Relaxed structures from a DFT study of the aqueous cleavage of the Si-O bond of Si(OH)F2-OSi(OH)3 (a cluster model of SiO2) by acid hydrolysis with H3O⁺; 3 further explicit waters

They can include metastable forms and fragments. Learned potentials proposed many of the starting structures.

The reactants' complex (2 F, 13 H, 9 O and 2 Si atoms, charge +1, singlet), relaxed in B3LYP-D4 in a continuum of water:
26
pbc="F F F"
O 2.694 0.425 -0.341
Si 1.656 1.129 0.673
O 1.041 0.089 1.798
O 2.49 2.354 1.338
O 0.309 1.671 -0.065
Si -0.82 1.875 -1.172
O -1.044 0.659 -2.182
F -2.179 2.24 -0.397
F -0.511 3.179 -2.036
O -3.203 0.221 1.476
O 2.016 -1.975 -1.395
O -1.146 -1.278 1.285
O -0.673 -1.769 -1.206
H 2.474 -0.456 -0.74
H 1.646 -0.372 2.401
H 2.047 2.956 1.956
H -0.945 -0.287 -1.869
H -0.329 -0.757 1.556
H -3.383 0.487 2.393
H -3.057 1.052 0.991
H 2.328 -2.088 -2.309
H 2.406 -2.717 -0.902
H -1.012 -1.52 0.301
H -1.968 -0.659 1.368
H 0.301 -1.944 -1.304
H -1.137 -2.516 -1.615

The products' complex (2 F, 13 H, 9 O and 2 Si atoms, charge +1, singlet), relaxed in B3LYP-D4 in a continuum of water:
26
pbc="F F F"
O -2.421 -0.367 -0.62
Si -1.477 0.947 -0.885
O -2.304 2.215 -1.476
O -0.272 0.432 -1.879
O -0.749 1.499 0.461
Si 2.75 1.153 -0.017
O 2.032 -0.122 -0.709
F 3.392 0.61 1.341
F 4.003 1.648 -0.87
O 0.852 -1.978 0.846
O 1.794 2.42 0.223
O -1.179 -2.819 -0.365
O -0.154 -0.193 2.471
H -3.272 -0.274 -0.162
H -2.77 2.146 -2.323
H -0.458 0.098 -2.77
H 1.227 0.046 -1.277
H 1.374 -1.395 0.228
H -0.987 -3.187 -1.243
H 0.473 -1.348 1.544
H -0.605 0.89 1.234
H 0.828 2.245 0.358
H -1.714 -2.006 -0.526
H 0.03 -2.358 0.308
H 0.496 0.194 3.081
H -0.89 -0.495 3.029

An intermediate (2 F, 13 H, 9 O and 2 Si atoms, charge +1, singlet), relaxed in B3LYP-D4 in a continuum of water:
26
pbc="F F F"
O -0.073 2.36 -0.453
Si -0.994 1.23 -1.2
O -2.142 0.769 -0.124
O -1.594 1.915 -2.548
O -0.187 -0.129 -1.523
Si 1.208 -0.977 -1.508
O 2.134 -1.032 -0.126
F 2.136 0.19 -2.25
F 1.498 -2.058 -2.677
O 0.878 -0.597 2.165
O -1.39 -1.477 1.237
O 0.749 1.919 2.153
O 0.156 -2.397 -0.72
H 0.568 2.881 -0.962
H -2.777 1.419 0.216
H -2.068 1.373 -3.198
H 2.922 -0.465 -0.144
H -0.046 -0.951 1.948
H 1.434 -0.812 1.354
H 0.807 0.449 2.199
H -2.046 -2.013 1.71
H -1.859 -0.7 0.85
H 0.439 2.165 1.25
H 0.089 2.279 2.767
H -0.467 -2.14 0.023
H 0.627 -3.201 -0.44

An intermediate (2 F, 13 H, 9 O and 2 Si atoms, charge +1, singlet), relaxed in B3LYP-D4 in a continuum of water:
26
pbc="F F F"
O -1.879 2.768 0.093
Si -1.264 1.733 -0.993
O -0.892 2.663 -2.27
O -2.348 0.549 -1.256
O 0.137 1.076 -0.324
Si 1.174 -0.274 -1.029
O 0.639 -1.249 0.267
F 2.074 -1.543 -1.607
F 2.483 0.623 -0.708
O -0.787 -0.54 2.264
O 0.756 1.727 1.969
O 0.293 -0.062 -2.403
O 1.269 -3.628 0.665
H -2.339 2.434 0.878
H 0.425 1.435 0.657
H -2.101 -0.171 -1.858
H 0.03 -0.949 1.041
H -0.37 2.258 -2.98
H -1.728 -0.406 2.058
H -0.767 -1.207 2.97
H 0.202 1.063 2.435
H 0.427 2.599 2.243
H 0.464 -0.664 -3.144
H 0.937 -2.255 0.393
H 2.231 -3.766 0.673
H 0.933 -4.216 -0.033

An intermediate (2 F, 13 H, 9 O and 2 Si atoms, charge +1, singlet), relaxed in B3LYP-D4 in a continuum of water:
26
pbc="F F F"
O -1.347 -2.768 -1.023
Si -0.686 -1.76 0.06
O 0.224 -2.586 1.117
O -1.766 -0.878 0.927
O 0.228 -0.592 -0.693
Si -0.077 0.494 -2.206
O -1.377 -0.475 -2.523
F 1.406 0.05 -2.695
F -0.299 1.472 -3.548
O -0.159 1.776 -1.135
O 1.242 1.37 2.658
O -0.952 1.608 1.301
O 2.277 0.124 0.446
H -1.628 -2.306 -1.838
H 0.831 -3.275 0.807
H -2.446 -1.307 1.471
H -1.896 -0.243 -3.308
H -0.626 1.751 0.34
H 2.011 0.549 1.3
H -0.293 2.646 -1.545
H 1.652 2.203 2.945
H 1.158 0.828 3.461
H -1.369 0.694 1.293
H -0.12 1.548 1.887
H 1.156 -0.307 -0.178
H 2.858 -0.618 0.679
